Relaxed point defects in Fe7Co4V (Immm)

Each is one defect in a periodic cell, named by the atoms that it adds and removes. Nearby atoms may have rearranged, and its site needn't be the most stable one. Unless it was free, the lattice is the bulk crystal's, which may come from another functional.

Cu in place of one V atom (Co32CuFe56V7, net moment 198.1 μB), relaxed in r2SCAN:
96
Lattice="-8.0315 5.7017 0 16.063 0 0 0 0 -12.1494" pbc="T T T"
Fe 2.011 0.001 -10.108
Fe 6.025 0.001 -10.11
Fe 10.042 0.002 -10.113
Fe 14.059 0.001 -10.11
Co -0.002 1.419 -10.11
Co 4.023 1.419 -10.11
Co 8.036 1.422 -10.108
Co 12.048 1.422 -10.109
Fe 2.01 2.844 -10.102
Fe -2.005 2.852 -10.114
Fe 6.026 2.852 -10.114
Fe 10.042 2.861 -10.102
Co -4.009 4.286 -10.111
Co 0.005 4.283 -10.108
Co 4.016 4.283 -10.108
Co 8.03 4.286 -10.111
Fe 0.028 0.001 -8.095
Fe 3.993 0.001 -8.095
Fe 8.034 0.002 -8.107
Fe 12.05 0.002 -8.107
Co -2.007 1.432 -8.116
Co 6.028 1.431 -8.116
Co 10.042 1.429 -8.11
Co 2.011 1.452 -8.118
Fe 0.001 2.849 -8.103
Fe 4.02 2.85 -8.103
Fe -4.011 2.855 -8.103
Fe 8.032 2.855 -8.103
Co -2.003 4.273 -8.116
Co 2.01 4.276 -8.111
Co 6.024 4.273 -8.116
Co 10.042 4.253 -8.118
Cu 2.01 0.001 -6.074
V 6.027 0.002 -6.074
V 10.042 0.002 -6.074
V 14.056 0.002 -6.074
Fe -0.021 1.437 -6.074
Fe 4.041 1.437 -6.074
Fe 8.038 1.438 -6.074
Fe 12.045 1.438 -6.074
Fe 2.01 2.823 -6.074
Fe -2.006 2.853 -6.074
Fe 6.025 2.852 -6.074
Fe 10.042 2.882 -6.074
Fe -3.989 4.267 -6.074
Fe 0.007 4.267 -6.074
Fe 4.013 4.267 -6.074
Fe 8.01 4.267 -6.074
Fe 0.028 0.001 -4.052
Fe 3.993 0.001 -4.053
Fe 8.034 0.002 -4.04
Fe 12.05 0.002 -4.041
Co -2.007 1.432 -4.031
Co 6.028 1.432 -4.031
Co 10.042 1.429 -4.037
Co 2.011 1.452 -4.03
Fe 0.001 2.849 -4.044
Fe 4.02 2.85 -4.044
Fe -4.011 2.855 -4.044
Fe 8.032 2.855 -4.044
Co -2.003 4.273 -4.031
Co 2.011 4.276 -4.037
Co 6.024 4.273 -4.031
Co 10.042 4.253 -4.03
Fe 2.011 0.002 -2.04
Fe 6.025 0.001 -2.037
Fe 10.042 0.002 -2.034
Fe 14.059 0.001 -2.037
Co -0.002 1.418 -2.037
Co 4.023 1.418 -2.037
Co 8.036 1.422 -2.039
Co 12.048 1.422 -2.039
Fe 2.01 2.844 -2.045
Fe -2.005 2.852 -2.033
Fe 6.026 2.852 -2.033
Fe 10.042 2.861 -2.045
Co -4.008 4.286 -2.037
Co 0.005 4.283 -2.039
Co 4.017 4.283 -2.039
Co 8.03 4.286 -2.037
Fe 0.002 0.001 0.001
Fe 4.019 0.001 0.001
Fe 8.036 0.001 0.001
Fe 12.048 0.001 0.001
Fe 2.01 1.413 0.001
Fe 6.028 1.415 0.001
Fe 10.042 1.422 0.001
Fe 14.056 1.415 0.001
V -4.015 2.853 0.001
V 0.004 2.851 0.001
V 4.017 2.852 0.001
V 8.036 2.854 0.001
Fe -6.021 4.292 0.001
Fe -2.003 4.29 0.001
Fe 2.011 4.283 0.001
Fe 6.024 4.29 0.001

Cu in place of one Fe atom (Co32CuFe55V8, net moment 195.5 μB), relaxed in r2SCAN:
96
Lattice="-8.0315 5.7017 0 16.063 0 0 0 0 -12.1494" pbc="T T T"
Fe 6.024 0 -10.116
Fe 10.039 0 -10.116
Co 0 1.417 -10.11
Co 4.013 1.419 -10.108
Co 8.031 1.419 -10.111
Co 12.05 1.419 -10.108
Fe -2.01 2.849 -10.118
Fe 2.01 2.849 -10.118
Fe 6.023 2.85 -10.117
Fe 10.04 2.85 -10.117
Co -4.015 4.282 -10.111
Co 0 4.284 -10.112
Co 4.015 4.282 -10.111
Co 8.031 4.281 -10.111
Fe -6.023 5.701 -10.116
Fe 6.023 5.701 -10.116
Fe 4.019 0.001 -8.111
Fe 8.031 0 -8.105
Fe 12.044 0.001 -8.111
Co -1.999 1.43 -8.099
Co 1.999 1.43 -8.099
Co 6.025 1.431 -8.114
Co 10.038 1.431 -8.114
Fe 0 2.862 -8.13
Fe 4.019 2.851 -8.111
Fe 8.031 2.851 -8.107
Fe 12.044 2.851 -8.111
Co -2.009 4.268 -8.112
Co 2.009 4.268 -8.112
Co 6.023 4.269 -8.115
Co 10.04 4.269 -8.115
Fe 8.031 5.695 -8.11
V 6.025 0 -6.075
V 10.038 0 -6.075
Fe 4.024 1.44 -6.075
Fe 8.031 1.437 -6.075
Fe 12.039 1.44 -6.075
Cu 0 1.477 -6.075
Fe 6.028 2.85 -6.075
Fe 10.035 2.85 -6.075
Fe -2.029 2.855 -6.075
Fe 2.029 2.855 -6.075
Fe -4.023 4.27 -6.075
Fe 0 4.252 -6.075
Fe 4.023 4.27 -6.075
Fe 8.031 4.287 -6.075
V -5.994 5.689 -6.075
V 5.994 5.689 -6.075
Co -1.999 1.43 -4.051
Co 1.999 1.43 -4.051
Fe 4.019 0.001 -4.038
Fe 8.031 0 -4.045
Fe 12.044 0.001 -4.038
Co 6.025 1.431 -4.036
Co 10.038 1.431 -4.036
Fe 0 2.862 -4.019
Fe 4.019 2.851 -4.039
Fe 8.031 2.851 -4.042
Fe 12.044 2.851 -4.039
Co -2.009 4.268 -4.038
Co 2.009 4.268 -4.038
Co 6.023 4.269 -4.034
Co 10.04 4.269 -4.034
Fe 8.031 5.695 -4.04
Fe 6.024 0 -2.034
Fe 10.039 0 -2.034
Co 0 1.417 -2.039
Co 4.013 1.419 -2.041
Co 8.031 1.419 -2.039
Co 12.05 1.419 -2.041
Fe -2.01 2.849 -2.031
Fe 2.01 2.849 -2.031
Fe 6.023 2.85 -2.032
Fe 10.04 2.85 -2.032
Co -4.015 4.282 -2.038
Co 0 4.284 -2.037
Co 4.015 4.282 -2.038
Co 8.031 4.281 -2.038
Fe -6.023 5.701 -2.033
Fe 6.023 5.701 -2.033
Fe 8.031 0.002 0
Fe 2.008 1.413 0
Fe 6.022 1.414 0
Fe 10.041 1.414 0
Fe 14.055 1.413 0
V 4.017 2.85 0
V 8.031 2.85 0
V 12.046 2.85 0
V 0 2.85 0
Fe -6.024 4.287 0
Fe -2.007 4.286 0
Fe 2.007 4.286 0
Fe 6.024 4.287 0
Fe -8.031 5.701 0
Fe -4.015 5.701 0
Fe 4.015 5.701 0

Cu in place of one Co atom (Co31CuFe56V8, net moment 195.3 μB), relaxed in r2SCAN:
96
Lattice="-8.0315 5.7017 0 16.063 0 0 0 0 -12.1494" pbc="T T T"
Fe -1.993 1.415 -12.137
Fe 1.999 1.415 -12.137
Fe 6.026 0.004 -10.115
Fe 10.042 0.004 -10.115
Cu 0.004 1.395 -10.092
Co 4.019 1.422 -10.111
Co 8.034 1.422 -10.11
Co 12.05 1.423 -10.111
Fe -2.014 2.864 -10.117
Fe 2.02 2.865 -10.117
Fe 6.027 2.852 -10.116
Fe 10.041 2.851 -10.116
Co -4.013 4.284 -10.11
Co 0.003 4.279 -10.111
Co 4.017 4.284 -10.109
Co 8.034 4.294 -10.111
Fe -6.001 5.689 -10.113
Fe 6.008 5.69 -10.113
Fe 4.018 0.003 -8.106
Fe 8.034 0.005 -8.107
Fe 12.05 0.002 -8.106
Co -1.994 1.433 -8.121
Co 2 1.433 -8.121
Co 6.025 1.434 -8.112
Co 10.043 1.434 -8.112
Fe -4.011 2.852 -8.108
Fe 0.002 2.867 -8.092
Fe 4.016 2.852 -8.108
Fe 8.034 2.851 -8.108
Co -2.005 4.274 -8.112
Co 2.011 4.275 -8.113
Co 6.025 4.269 -8.111
Co 10.044 4.269 -8.111
Fe 8.034 5.685 -8.084
V 2.011 0.001 -6.072
V 6.025 0.003 -6.074
V 10.043 0.002 -6.074
V 14.056 0.001 -6.072
Fe 0.002 1.438 -6.072
Fe 4.014 1.438 -6.076
Fe 8.034 1.438 -6.075
Fe 12.054 1.438 -6.076
Fe -2.005 2.853 -6.073
Fe 2.01 2.853 -6.074
Fe 6.024 2.851 -6.073
Fe 10.044 2.851 -6.073
Fe -4.013 4.267 -6.073
Fe 0.002 4.271 -6.07
Fe 4.018 4.267 -6.073
Fe 8.034 4.261 -6.067
Fe 0.003 0.001 -4.04
Fe 4.018 0.002 -4.041
Fe 8.034 0.004 -4.043
Fe 12.05 0.002 -4.041
Co -2.005 1.434 -4.035
Co 2.01 1.434 -4.035
Co 6.024 1.433 -4.036
Co 10.044 1.433 -4.036
Fe -4.013 2.852 -4.04
Fe 0.002 2.853 -4.039
Fe 4.018 2.852 -4.04
Fe 8.034 2.85 -4.041
Co -2.005 4.272 -4.035
Co 2.01 4.272 -4.035
Co 6.026 4.271 -4.035
Co 10.042 4.272 -4.035
Fe 2.01 0.002 -2.034
Fe 6.026 0.002 -2.034
Fe 10.042 0.002 -2.034
Fe 14.058 0.002 -2.034
Co 0.002 1.419 -2.042
Co 4.015 1.421 -2.037
Co 8.034 1.421 -2.039
Co 12.053 1.421 -2.037
Fe -2.004 2.853 -2.032
Fe 2.01 2.853 -2.032
Fe 6.025 2.851 -2.033
Fe 10.043 2.851 -2.034
Co -4.013 4.284 -2.039
Co 0.002 4.288 -2.043
Co 4.018 4.284 -2.04
Co 8.034 4.28 -2.043
Fe 4.018 0.003 -0.002
Fe 8.034 0.004 -0.001
Fe 12.05 0.003 -0.001
Fe 6.027 1.417 0
Fe 10.042 1.416 0
V 8.034 2.85 -0.001
V -4.014 2.853 -0.001
V 0.002 2.863 -0.006
V 4.019 2.853 -0.001
Fe -6.019 4.288 -0.001
Fe -2.011 4.293 0
Fe 2.017 4.293 0
Fe 6.025 4.288 -0.001
Fe 8.034 5.692 -0.017
